Relaxed crystal structures

ZrB2 (P6/mmm), relaxed in PBE:
{"group": "P6/mmm", "cell": {"a": 3.171, "c": 3.542}, "sites": [["Zr", "1a", 0, 0, 0], ["B", "2d", "1/3", "2/3", 0.5]]}

LaGa2 (P6/mmm), relaxed in PBE:
{"group": "P6/mmm", "cell": {"a": 4.334, "c": 4.455}, "sites": [["La", "1a", 0, 0, 0], ["Ga", "2d", "1/3", "2/3", 0.5]]}

ThAu2 (P6/mmm), relaxed in PBE:
{"group": "P6/mmm", "cell": {"a": 4.818, "c": 3.43}, "sites": [["Th", "1a", 0, 0, 0], ["Au", "2d", "1/3", "2/3", 0.5]]}

AcAu2 (P6/mmm), relaxed in PBE:
{"group": "P6/mmm", "cell": {"a": 4.829, "c": 3.97}, "sites": [["Ac", "1a", 0, 0, 0], ["Au", "2d", "1/3", "2/3", 0.5]]}

LaAu2 (P6/mmm), relaxed in PBE:
{"group": "P6/mmm", "cell": {"a": 4.793, "c": 3.719}, "sites": [["La", "1a", 0, 0, 0], ["Au", "2d", "1/3", "2/3", 0.5]]}

EuAu2 (P6/mmm), relaxed in PBE:
{"group": "P6/mmm", "cell": {"a": 4.776, "c": 3.713}, "sites": [["Eu", "1a", 0, 0, 0], ["Au", "2d", "1/3", "2/3", 0.5]]}
